Relaxed structures from a DFT study of these cases:
- p-toluidine adsorbed on bare W(110)
- the reaction toluidine → C7H8N* + H* (by C-H scission; toluidine = p-toluidine) on bare W(110)
- the reaction toluidine → C7H8N* + H* (by N-H scission; toluidine = p-toluidine) on bare W(110)

They can include metastable forms and reference structures, such as a clean host or a free molecule. Learned potentials proposed many of the starting structures, and made any amorphous part.

A slab (C7H9NW64), relaxed in r2SCAN+rVV10 with the first 32 atoms held:
81
Lattice="10.9511 0 0 -3.6504 10.3248 0 0 0 27.5" pbc="T T F"
W 0.913 1.291 6
W 3.65 1.291 6
W 6.388 1.291 6
W 9.126 1.291 6
W 0 3.872 6
W 2.738 3.872 6
W 5.476 3.872 6
W 8.213 3.872 6
W -0.913 6.453 6
W 1.825 6.453 6
W 4.563 6.453 6
W 7.301 6.453 6
W -1.825 9.034 6
W 0.913 9.034 6
W 3.65 9.034 6
W 6.388 9.034 6
W 0 0 8.235
W 2.738 0 8.235
W 5.476 0 8.235
W 8.213 0 8.235
W -0.913 2.581 8.235
W 1.825 2.581 8.235
W 4.563 2.581 8.235
W 7.301 2.581 8.235
W -1.825 5.162 8.235
W 0.913 5.162 8.235
W 3.65 5.162 8.235
W 6.388 5.162 8.235
W -2.738 7.744 8.235
W 0 7.744 8.235
W 2.738 7.744 8.235
W 5.476 7.744 8.235
W 0.907 1.295 10.485
W 3.644 1.281 10.465
W 6.375 1.297 10.485
W 9.123 1.291 10.471
W -0.008 3.874 10.467
W 2.737 3.853 10.469
W 5.462 3.871 10.465
W 8.203 3.876 10.478
W 1.837 6.445 10.479
W -0.913 6.454 10.467
W 4.579 6.454 10.481
W 7.295 6.472 10.469
W -1.824 9.036 10.484
W 0.914 9.035 10.474
W 3.661 9.029 10.481
W 6.386 9.048 10.478
W 2.741 0.007 12.629
W 8.207 0.01 12.639
W 10.946 0.005 12.644
W 1.809 2.588 12.624
W 10.026 2.592 12.64
W -1.812 5.175 12.631
W 0.877 5.174 12.626
W -2.728 7.753 12.612
W -0.006 7.751 12.649
W 2.698 7.763 12.624
W 1.827 10.319 12.642
W 4.557 2.587 12.748
W 7.346 2.564 12.651
W 6.408 5.143 12.692
W 3.596 5.174 12.744
W 5.454 7.744 12.735
C 6.192 3.51 14.573
C 3.756 3.745 14.816
C 5.212 5.756 14.775
C 4.9 2.852 14.882
H 7.067 2.894 14.874
C 6.39 4.942 14.864
C 3.869 5.204 14.904
N 5.369 7.184 14.944
H 2.819 3.346 15.202
H 7.259 5.28 15.417
H 6.231 7.42 15.425
H 4.583 7.615 15.42
H 3.147 5.738 15.514
H 5.667 0.99 15.642
H 3.924 1.192 15.84
C 4.881 1.717 15.873
H 5.042 2.085 16.895

A slab (C7H9NW64), relaxed in r2SCAN+rVV10 with the first 32 atoms held:
81
Lattice="10.9511 0 0 -3.6504 10.3248 0 0 0 27.5" pbc="T T F"
W 0.913 1.291 6
W 3.65 1.291 6
W 6.388 1.291 6
W 9.126 1.291 6
W 0 3.872 6
W 2.738 3.872 6
W 5.476 3.872 6
W 8.213 3.872 6
W -0.913 6.453 6
W 1.825 6.453 6
W 4.563 6.453 6
W 7.301 6.453 6
W -1.825 9.034 6
W 0.913 9.034 6
W 3.65 9.034 6
W 6.388 9.034 6
W 0 0 8.235
W 2.738 0 8.235
W 5.476 0 8.235
W 8.213 0 8.235
W -0.913 2.581 8.235
W 1.825 2.581 8.235
W 4.563 2.581 8.235
W 7.301 2.581 8.235
W -1.825 5.162 8.235
W 0.913 5.162 8.235
W 3.65 5.162 8.235
W 6.388 5.162 8.235
W -2.738 7.744 8.235
W 0 7.744 8.235
W 2.738 7.744 8.235
W 5.476 7.744 8.235
W 0.911 1.289 10.472
W 3.647 1.279 10.462
W 6.37 1.288 10.469
W 9.113 1.299 10.486
W 0.004 3.868 10.469
W 2.75 3.862 10.479
W 5.474 3.873 10.488
W 8.21 3.89 10.469
W 1.834 6.447 10.477
W 4.577 6.445 10.479
W -0.906 6.451 10.482
W 7.31 6.461 10.462
W -1.823 9.033 10.486
W 0.916 9.028 10.482
W 3.655 9.032 10.469
W 6.389 9.036 10.472
W -0.876 2.558 12.634
W 1.815 2.568 12.625
W -1.814 5.148 12.631
W 0.901 5.15 12.626
W -2.736 7.743 12.626
W 2.745 7.759 12.627
W 5.484 7.758 12.626
W -0.912 10.322 12.626
W 1.842 10.319 12.631
W 4.597 10.299 12.635
W 4.555 2.569 12.72
W 3.608 5.193 12.713
W 6.397 5.174 12.721
W 0.009 7.737 12.652
W -3.641 10.318 12.654
W 7.337 2.557 12.757
C 5.874 2.065 14.732
C 7.31 4.096 14.735
C 4.862 4.304 14.817
C 7.235 2.626 14.892
C 4.68 2.878 14.907
C 6.146 4.95 14.908
N 3.708 5.121 14.96
H 5.785 1.033 15.084
H 8.253 4.523 15.088
H 2.912 4.653 15.375
H 3.884 6.027 15.376
H 3.846 2.487 15.479
H 6.236 5.867 15.48
H 8.186 0.875 15.704
H 9.201 2.313 15.708
C 8.177 1.958 15.858
H 7.889 2.159 16.899

A slab (C7H9NW64), relaxed in r2SCAN+rVV10 with the first 32 atoms held:
81
Lattice="10.9511 0 0 -3.6504 10.3248 0 0 0 27.5" pbc="T T F"
W 0.913 1.291 6
W 3.65 1.291 6
W 6.388 1.291 6
W 9.126 1.291 6
W 0 3.872 6
W 2.738 3.872 6
W 5.476 3.872 6
W 8.213 3.872 6
W -0.913 6.453 6
W 1.825 6.453 6
W 4.563 6.453 6
W 7.301 6.453 6
W -1.825 9.034 6
W 0.913 9.034 6
W 3.65 9.034 6
W 6.388 9.034 6
W 0 0 8.235
W 2.738 0 8.235
W 5.476 0 8.235
W 8.213 0 8.235
W -0.913 2.581 8.235
W 1.825 2.581 8.235
W 4.563 2.581 8.235
W 7.301 2.581 8.235
W -1.825 5.162 8.235
W 0.913 5.162 8.235
W 3.65 5.162 8.235
W 6.388 5.162 8.235
W -2.738 7.744 8.235
W 0 7.744 8.235
W 2.738 7.744 8.235
W 5.476 7.744 8.235
W 0.919 1.271 10.469
W 3.634 1.29 10.481
W 6.376 1.299 10.479
W 9.126 1.29 10.467
W 0.011 3.867 10.478
W 2.752 3.873 10.465
W 5.476 3.89 10.469
W 8.221 3.869 10.467
W 1.839 6.447 10.484
W 7.306 6.448 10.485
W -0.91 6.452 10.471
W 4.57 6.463 10.465
W -1.824 9.021 10.477
W 0.903 9.039 10.481
W 3.649 9.033 10.474
W 6.387 9.033 10.484
W 7.337 2.569 12.626
W 10.026 2.569 12.631
W -1.812 5.151 12.64
W 6.405 5.155 12.625
W -2.732 7.738 12.644
W 0.006 7.734 12.639
W 2.736 7.749 12.642
W 5.473 7.736 12.629
W 1.865 10.305 12.624
W 4.569 10.317 12.649
W 7.292 10.315 12.612
W 2.76 0 12.735
W 1.806 2.601 12.693
W 4.617 2.57 12.745
W 0.868 5.18 12.651
W 3.657 5.157 12.747
C 2.022 4.234 14.573
C 3.004 1.989 14.774
C 4.458 4.001 14.819
N 2.847 0.561 14.943
C 4.347 2.542 14.905
C 1.825 2.802 14.864
H 1.147 4.848 14.876
C 3.313 4.892 14.883
H 5.395 4.401 15.204
H 3.634 0.128 15.417
H 1.986 0.324 15.425
H 0.957 2.463 15.419
H 5.069 2.008 15.516
H 2.544 6.755 15.637
H 4.287 6.556 15.836
C 3.33 6.03 15.871
H 3.17 5.665 16.894

A slab (C7H9NW64), relaxed in r2SCAN+rVV10 with the first 32 atoms held:
81
Lattice="10.9511 0 0 -3.6504 10.3248 0 0 0 27.5" pbc="T T F"
W 0.913 1.291 6
W 3.65 1.291 6
W 6.388 1.291 6
W 9.126 1.291 6
W 0 3.872 6
W 2.738 3.872 6
W 5.476 3.872 6
W 8.213 3.872 6
W -0.913 6.453 6
W 1.825 6.453 6
W 4.563 6.453 6
W 7.301 6.453 6
W -1.825 9.034 6
W 0.913 9.034 6
W 3.65 9.034 6
W 6.388 9.034 6
W 0 0 8.235
W 2.738 0 8.235
W 5.476 0 8.235
W 8.213 0 8.235
W -0.913 2.581 8.235
W 1.825 2.581 8.235
W 4.563 2.581 8.235
W 7.301 2.581 8.235
W -1.825 5.162 8.235
W 0.913 5.162 8.235
W 3.65 5.162 8.235
W 6.388 5.162 8.235
W -2.738 7.744 8.235
W 0 7.744 8.235
W 2.738 7.744 8.235
W 5.476 7.744 8.235
W 0.912 1.281 10.478
W 3.656 1.287 10.464
W 6.385 1.3 10.464
W 9.128 1.294 10.48
W -0.021 3.859 10.46
W 2.725 3.866 10.46
W 5.457 3.891 10.492
W 8.202 3.877 10.477
W 1.823 6.443 10.502
W -0.911 6.451 10.478
W 4.551 6.468 10.499
W 7.296 6.453 10.479
W -1.806 9.021 10.485
W 0.931 9.021 10.485
W 3.667 9.044 10.455
W 6.407 9.035 10.469
W 5.497 0.032 12.624
W 8.228 0.054 12.596
W 1.822 2.532 12.604
W 4.543 2.563 12.634
W 7.284 2.593 12.644
W 10.032 2.583 12.641
W 0.87 5.107 12.616
W 9.111 5.157 12.629
W -2.735 7.736 12.636
W 5.509 7.773 12.65
W -3.641 10.318 12.645
W -0.89 10.32 12.641
W 6.388 5.146 12.66
W 2.79 7.829 12.735
W 3.625 5.092 12.786
W -0.014 7.767 12.75
C 2.03 5.631 14.604
C 4.193 7.412 14.658
C 1.777 7.078 14.765
H 1.192 4.971 14.904
C 3.332 5.124 15.021
C 4.452 5.976 14.956
N 0.427 7.528 14.959
C 2.865 7.956 14.966
H 5.007 8.088 14.97
H 6.588 6.093 15.341
H -0.176 6.844 15.404
H 0.379 8.418 15.443
H 2.744 8.928 15.427
H 3.403 4.148 15.481
H 5.853 4.524 15.719
C 5.69 5.603 15.728
H 5.568 5.922 16.771

A slab (C7H9NW64), relaxed in r2SCAN+rVV10 with the first 32 atoms held:
81
Lattice="10.9511 0 0 -3.6504 10.3248 0 0 0 27.5" pbc="T T F"
W 0.913 1.291 6
W 3.65 1.291 6
W 6.388 1.291 6
W 9.126 1.291 6
W 0 3.872 6
W 2.738 3.872 6
W 5.476 3.872 6
W 8.213 3.872 6
W -0.913 6.453 6
W 1.825 6.453 6
W 4.563 6.453 6
W 7.301 6.453 6
W -1.825 9.034 6
W 0.913 9.034 6
W 3.65 9.034 6
W 6.388 9.034 6
W 0 0 8.235
W 2.738 0 8.235
W 5.476 0 8.235
W 8.213 0 8.235
W -0.913 2.581 8.235
W 1.825 2.581 8.235
W 4.563 2.581 8.235
W 7.301 2.581 8.235
W -1.825 5.162 8.235
W 0.913 5.162 8.235
W 3.65 5.162 8.235
W 6.388 5.162 8.235
W -2.738 7.744 8.235
W 0 7.744 8.235
W 2.738 7.744 8.235
W 5.476 7.744 8.235
W 0.903 1.297 10.479
W 3.639 1.3 10.476
W 6.384 1.293 10.479
W 9.123 1.286 10.467
W -0.006 3.863 10.487
W 2.722 3.883 10.486
W 5.473 3.872 10.458
W 8.222 3.865 10.479
W -0.897 6.442 10.486
W 7.313 6.445 10.476
W 1.828 6.457 10.466
W 4.568 6.452 10.48
W -1.824 9.033 10.458
W 0.91 9.038 10.479
W 3.651 9.035 10.489
W 6.391 9.031 10.479
W 4.562 2.593 12.633
W 7.261 2.568 12.601
W 3.695 5.186 12.609
W 6.388 5.154 12.631
W -2.727 7.748 12.632
W 0.007 7.794 12.609
W 2.745 7.754 12.634
W -0.92 10.321 12.631
W 4.557 10.317 12.637
W 7.301 10.282 12.601
W 5.479 0.003 12.654
W 1.829 2.577 12.697
W 10.03 2.568 12.743
W 9.122 5.165 12.697
W 5.478 7.747 12.654
W 0.929 5.186 12.772
C 0.575 2.547 14.799
C 1.422 3.754 14.766
C 9.51 3.963 14.799
C -0.59 5.168 14.763
C -0.831 2.689 15.049
C 0.842 5.067 14.971
H 1.019 1.643 15.205
H 2.427 3.643 15.163
H 8.51 4.076 15.205
H -1.035 6.076 15.161
H 9.8 0.795 15.664
H 8.448 1.743 15.663
H 2.604 6.041 15.728
H 1.162 7.057 15.723
N 9.452 1.737 15.815
C 1.524 6.04 15.895
H 1.333 5.774 16.941

A slab (C7H9NW64), relaxed in r2SCAN+rVV10 with the first 32 atoms held:
81
Lattice="10.9511 0 0 -3.6504 10.3248 0 0 0 27.5" pbc="T T F"
W 0.913 1.291 6
W 3.65 1.291 6
W 6.388 1.291 6
W 9.126 1.291 6
W 0 3.872 6
W 2.738 3.872 6
W 5.476 3.872 6
W 8.213 3.872 6
W -0.913 6.453 6
W 1.825 6.453 6
W 4.563 6.453 6
W 7.301 6.453 6
W -1.825 9.034 6
W 0.913 9.034 6
W 3.65 9.034 6
W 6.388 9.034 6
W 0 0 8.235
W 2.738 0 8.235
W 5.476 0 8.235
W 8.213 0 8.235
W -0.913 2.581 8.235
W 1.825 2.581 8.235
W 4.563 2.581 8.235
W 7.301 2.581 8.235
W -1.825 5.162 8.235
W 0.913 5.162 8.235
W 3.65 5.162 8.235
W 6.388 5.162 8.235
W -2.738 7.744 8.235
W 0 7.744 8.235
W 2.738 7.744 8.235
W 5.476 7.744 8.235
W 0.912 1.291 10.484
W 3.65 1.289 10.471
W 6.386 1.293 10.468
W 9.122 1.295 10.483
W -0.006 3.876 10.484
W 2.732 3.862 10.459
W 5.468 3.88 10.476
W 8.212 3.875 10.473
W 1.829 6.442 10.48
W -0.915 6.454 10.47
W 4.557 6.458 10.482
W 7.29 6.463 10.485
W -1.824 9.035 10.472
W 0.926 9.024 10.483
W 3.663 9.033 10.483
W 6.392 9.044 10.465
W 0.002 0.002 12.626
W 2.733 0.005 12.646
W 5.465 0.024 12.627
W 8.21 0.019 12.627
W 1.817 2.574 12.616
W 4.563 2.569 12.626
W 7.287 2.598 12.638
W 10.032 2.588 12.65
W 0.9 5.167 12.632
W 9.116 5.168 12.643
W -0.022 7.748 12.63
W -2.73 7.75 12.63
W 6.42 5.14 12.653
W 3.65 5.17 12.702
W 5.477 7.756 12.738
W 2.699 7.783 12.774
C 5.228 5.937 14.599
H 6.125 5.353 14.895
C 2.789 6.053 14.867
C 5.352 7.372 14.931
C 3.971 5.268 14.952
C 2.864 7.519 14.971
C 4.162 8.134 15.076
H 1.862 5.603 15.222
H 4.788 3.453 15.351
H 6.25 7.713 15.434
H 5.131 10.05 15.383
H 2.045 8.015 15.48
H 3.358 10.091 15.515
H 3.14 3.519 15.561
N 4.005 4.044 15.629
C 4.248 9.49 15.712
H 4.335 9.363 16.798

A slab (C7H9NW64), relaxed in r2SCAN+rVV10 with the first 32 atoms held:
81
Lattice="10.9511 0 0 -3.6504 10.3248 0 0 0 27.5" pbc="T T F"
W 0.913 1.291 6
W 3.65 1.291 6
W 6.388 1.291 6
W 9.126 1.291 6
W 0 3.872 6
W 2.738 3.872 6
W 5.476 3.872 6
W 8.213 3.872 6
W -0.913 6.453 6
W 1.825 6.453 6
W 4.563 6.453 6
W 7.301 6.453 6
W -1.825 9.034 6
W 0.913 9.034 6
W 3.65 9.034 6
W 6.388 9.034 6
W 0 0 8.235
W 2.738 0 8.235
W 5.476 0 8.235
W 8.213 0 8.235
W -0.913 2.581 8.235
W 1.825 2.581 8.235
W 4.563 2.581 8.235
W 7.301 2.581 8.235
W -1.825 5.162 8.235
W 0.913 5.162 8.235
W 3.65 5.162 8.235
W 6.388 5.162 8.235
W -2.738 7.744 8.235
W 0 7.744 8.235
W 2.738 7.744 8.235
W 5.476 7.744 8.235
W 0.91 1.294 10.477
W 3.637 1.279 10.469
W 6.372 1.296 10.47
W 9.115 1.3 10.474
W -0.007 3.874 10.483
W 2.746 3.858 10.491
W 5.48 3.86 10.465
W 8.212 3.888 10.484
W -0.901 6.454 10.478
W 1.824 6.451 10.465
W 4.569 6.45 10.472
W 7.325 6.454 10.479
W -1.817 9.032 10.492
W 0.924 9.03 10.476
W 3.655 9.03 10.463
W 6.393 9.034 10.476
W -0.881 2.545 12.62
W 0.921 5.161 12.633
W 3.621 5.228 12.626
W -2.712 7.736 12.636
W 0.011 7.733 12.648
W 2.756 7.748 12.639
W 5.478 7.777 12.644
W -0.898 10.284 12.624
W 1.845 10.3 12.624
W 4.56 10.315 12.622
W 0 0.007 12.666
W 4.553 2.536 12.732
W 7.341 2.54 12.746
W 1.843 2.601 12.686
W 6.36 5.158 12.685
W 9.126 5.135 12.752
H 6.957 8.61 13.755
C 4.819 4.401 14.571
C 3.321 2.354 14.705
C 7.268 4.179 14.76
H 3.947 5.035 14.848
C 6.115 5.038 14.848
C 5.819 2.162 14.868
C 7.169 2.731 14.924
C 4.638 2.974 14.867
N 8.565 4.806 14.948
H 2.479 3.01 14.985
H 5.727 1.133 15.21
H 3.247 1.369 15.161
H 9.229 4.195 15.415
H 6.151 5.955 15.426
H 8.49 5.678 15.464
H 7.903 2.235 15.551

A slab (C7H9NW64), relaxed in r2SCAN+rVV10 with the first 32 atoms held:
81
Lattice="10.9511 0 0 -3.6504 10.3248 0 0 0 27.5" pbc="T T F"
W 0.913 1.291 6
W 3.65 1.291 6
W 6.388 1.291 6
W 9.126 1.291 6
W 0 3.872 6
W 2.738 3.872 6
W 5.476 3.872 6
W 8.213 3.872 6
W -0.913 6.453 6
W 1.825 6.453 6
W 4.563 6.453 6
W 7.301 6.453 6
W -1.825 9.034 6
W 0.913 9.034 6
W 3.65 9.034 6
W 6.388 9.034 6
W 0 0 8.235
W 2.738 0 8.235
W 5.476 0 8.235
W 8.213 0 8.235
W -0.913 2.581 8.235
W 1.825 2.581 8.235
W 4.563 2.581 8.235
W 7.301 2.581 8.235
W -1.825 5.162 8.235
W 0.913 5.162 8.235
W 3.65 5.162 8.235
W 6.388 5.162 8.235
W -2.738 7.744 8.235
W 0 7.744 8.235
W 2.738 7.744 8.235
W 5.476 7.744 8.235
W 0.908 1.289 10.477
W 3.647 1.277 10.453
W 6.37 1.291 10.469
W 9.109 1.301 10.488
W -0.001 3.871 10.47
W 2.746 3.858 10.474
W 5.467 3.879 10.493
W 8.209 3.89 10.469
W -0.904 6.449 10.479
W 1.84 6.441 10.487
W 4.579 6.446 10.477
W 7.313 6.464 10.457
W -1.823 9.032 10.482
W 0.919 9.027 10.478
W 3.654 9.033 10.469
W 6.393 9.037 10.473
W -0.903 2.572 12.643
W 1.824 2.554 12.624
W -1.816 5.145 12.626
W 0.89 5.163 12.632
W -2.727 7.746 12.623
W 0.014 7.74 12.648
W 2.748 7.763 12.629
W 5.491 7.764 12.619
W -0.889 10.304 12.613
W 1.847 10.323 12.632
W 4.584 10.308 12.635
W 4.542 2.569 12.701
W 6.399 5.17 12.715
W -3.641 10.308 12.67
W 7.327 2.567 12.765
W 3.606 5.193 12.793
H 0.351 1.657 13.75
C 5.807 2.093 14.751
C 7.26 4.101 14.79
C 4.784 4.36 14.837
C 7.168 2.638 14.914
C 4.624 2.921 14.882
C 6.101 4.965 14.905
N 3.639 5.13 14.876
H 5.704 1.062 15.101
H 8.206 4.517 15.141
H 3.803 6.041 15.294
H 3.754 2.541 15.403
H 6.202 5.916 15.416
H 8.115 0.858 15.674
H 9.136 2.293 15.719
C 8.112 1.937 15.857
H 7.822 2.11 16.901
